Relaxed structures: Si/Si0.3125Ge0.625Sn0.0625 on Si0.75Ge0.25(001)

Each layer is strained to the substrate's lattice, and an alloy is one quasirandom cell.

Bulk Si0.3125Ge0.625Sn0.0625, strained in its (001) plane (20 Ge, 10 Si and 2 Sn atoms), relaxed in r2SCAN+rVV10:
32
Lattice="7.7584 0 0 0 7.7584 0 0 0 11.4871" pbc="T T T"
Ge 3.967 0.007 0.635
Si 7.667 0.005 0.632
Ge 3.883 3.87 0.723
Ge 7.755 3.876 0.729
Ge 5.827 0.035 2.136
Sn 1.929 7.757 2.117
Ge 5.815 3.843 2.2
Ge 1.943 3.876 2.19
Si 5.803 1.914 3.616
Ge 5.78 5.84 3.595
Ge 1.953 1.989 3.701
Ge 1.984 5.763 3.68
Si 7.713 1.842 4.978
Ge 7.748 5.91 5.005
Si 3.92 1.925 5.058
Si 3.892 5.831 5.081
Si 3.885 0.004 6.429
Si 7.753 0.028 6.438
Sn 0.006 3.847 6.494
Ge 3.874 3.874 6.472
Ge 1.943 0.036 7.845
Ge 5.816 7.74 7.853
Si 2.031 3.849 7.982
Ge 5.73 3.909 7.987
Si 1.956 1.937 9.319
Ge 5.804 1.931 9.32
Ge 1.951 5.824 9.316
Si 5.807 5.837 9.315
Ge 0.016 1.933 10.732
Ge 3.863 1.94 10.734
Ge 3.921 5.818 10.741
Ge 7.715 5.827 10.738

A superlattice of the two layers (30 Ge, 63 Si and 3 Sn atoms), relaxed in r2SCAN:
96
Lattice="7.7584 0 0 0 7.7584 0 0 0 33.4009" pbc="T T T"
Si 3.891 0.006 0.635
Si 7.753 0.031 0.664
Si 7.728 3.846 0.709
Si 3.917 3.873 0.662
Si 1.948 0.01 1.991
Si 5.816 0.006 2.01
Si 1.953 3.868 1.995
Si 5.811 3.872 2.056
Si 1.943 5.819 3.335
Si 1.95 1.938 3.356
Si 5.812 1.929 3.38
Si 5.818 5.828 3.366
Si 0.006 1.936 4.705
Si 3.875 1.935 4.719
Si 0.007 5.82 4.698
Si 3.874 5.821 4.701
Si 0.002 3.879 6.048
Si 3.877 3.882 6.053
Si 0.004 7.756 6.052
Si 3.875 7.753 6.056
Si 1.939 3.879 7.4
Si 5.819 3.879 7.399
Si 1.94 7.756 7.399
Si 5.818 7.755 7.398
Si 1.94 1.934 8.742
Si 5.816 1.937 8.747
Si 1.939 5.821 8.744
Si 5.817 5.818 8.749
Si 0.003 1.932 10.088
Si 3.873 1.936 10.097
Si 0.003 5.824 10.087
Si 3.873 5.82 10.096
Si 0.01 3.879 11.417
Si 3.865 3.879 11.44
Si -0.001 7.755 11.447
Si 3.874 7.756 11.451
Si 5.829 3.879 12.741
Si 1.924 3.881 12.798
Si 1.934 7.753 12.806
Si 5.818 7.755 12.796
Si 1.923 1.941 14.15
Si 5.827 1.969 14.104
Si 5.824 5.786 14.112
Si 1.925 5.814 14.165
Si 3.897 1.975 15.439
Si 7.731 1.937 15.495
Si 3.9 5.781 15.462
Si 7.726 5.818 15.506
Ge 3.981 0.009 16.747
Si 7.65 0.003 16.818
Ge 3.882 3.865 16.91
Ge 7.748 3.872 16.927
Sn 1.948 0.01 18.265
Ge 5.806 0.028 18.315
Ge 5.809 3.846 18.395
Ge 1.943 3.866 18.38
Si 5.795 1.909 19.796
Ge 1.991 5.774 19.842
Ge 5.772 5.842 19.785
Ge 1.956 1.979 19.884
Si 7.71 1.838 21.155
Si 3.92 1.924 21.244
Ge 7.754 5.916 21.177
Si 3.886 5.832 21.265
Si 3.884 0.004 22.61
Si 7.753 0.029 22.617
Sn 0.009 3.848 22.672
Ge 3.872 3.875 22.656
Ge 1.943 0.039 24.023
Ge 5.816 7.74 24.031
Si 2.034 3.849 24.169
Ge 5.729 3.913 24.174
Si 1.962 1.933 25.501
Ge 5.802 1.927 25.505
Ge 1.956 5.83 25.498
Si 5.803 5.845 25.501
Ge 0.021 1.931 26.908
Ge 3.862 1.924 26.93
Ge 3.921 5.838 26.937
Ge 7.718 5.833 26.914
Si 7.678 0.007 28.297
Ge 3.96 0.01 28.362
Ge 0 3.878 28.381
Ge 3.884 3.873 28.378
Ge 5.863 0.042 29.828
Ge 5.819 3.843 29.844
Ge 1.945 3.883 29.838
Sn 1.9 7.755 29.841
Si 5.832 1.942 31.288
Ge 5.808 5.823 31.254
Ge 1.934 2.028 31.379
Ge 1.963 5.73 31.375
Si 3.928 1.953 32.688
Si 7.716 1.963 32.71
Si 3.914 5.806 32.714
Ge 7.734 5.795 32.739
